Relaxed point defects in AcNGa (P4/nmm)

Each is one defect in a periodic cell, named by the atoms that it adds and removes. Nearby atoms may have rearranged, and its site needn't be the most stable one. Unless it was free, the lattice is the bulk crystal's, which may come from another functional.

One N vacancy (Ac16Ga16N15), relaxed in r2SCAN:
47
Lattice="0 -7.9319 7.6834 -7.9319 0 7.6834 -15.8637 -15.8637 15.3668" pbc="T T T"
Ac -0.984 -4.965 5.142
Ac -4.912 -4.912 5.137
Ac -4.965 -0.984 5.142
N -2.974 -2.974 5.154
Ga -6.94 -6.94 7.064
Ga -2.981 -6.94 7.106
Ga -6.94 -2.981 7.106
Ga -4.982 -4.982 8.243
N -8.921 -8.921 10.226
N -4.959 -8.921 10.226
Ac -6.94 -6.94 10.21
N -8.921 -4.959 10.226
Ac -12.897 -12.897 12.826
Ac -8.969 -12.844 12.82
N -10.906 -10.906 12.837
N -6.94 -10.906 12.81
Ac -12.844 -8.969 12.82
Ac -8.916 -8.916 12.826
N -10.906 -6.94 12.81
N -6.94 -6.94 12.802
Ga -14.872 -14.872 14.772
Ga -10.899 -14.872 14.79
Ga -14.872 -10.899 14.79
Ga -10.906 -10.906 14.819
Ga -12.857 -12.857 15.922
Ga -8.898 -12.914 15.927
Ga -8.955 -8.955 15.922
Ga -12.914 -8.898 15.927
Ac -14.872 -14.872 17.737
N -16.854 -16.854 17.905
N -12.891 -16.854 17.905
Ac -10.911 -14.872 17.887
N -16.854 -12.891 17.905
N -12.891 -12.891 17.905
Ac -14.872 -10.911 17.887
Ac -10.906 -10.906 17.884
N -14.872 -18.839 20.494
Ac -16.901 -16.901 20.503
N -18.839 -14.872 20.494
Ga -18.838 -18.838 22.503
Ga -16.887 -20.789 23.606
Ga -20.789 -16.887 23.606
Ga -16.83 -16.83 23.61
Ac -18.833 -22.804 25.57
N -20.823 -20.823 25.593
Ac -22.804 -18.833 25.57
Ac -18.838 -18.838 25.567
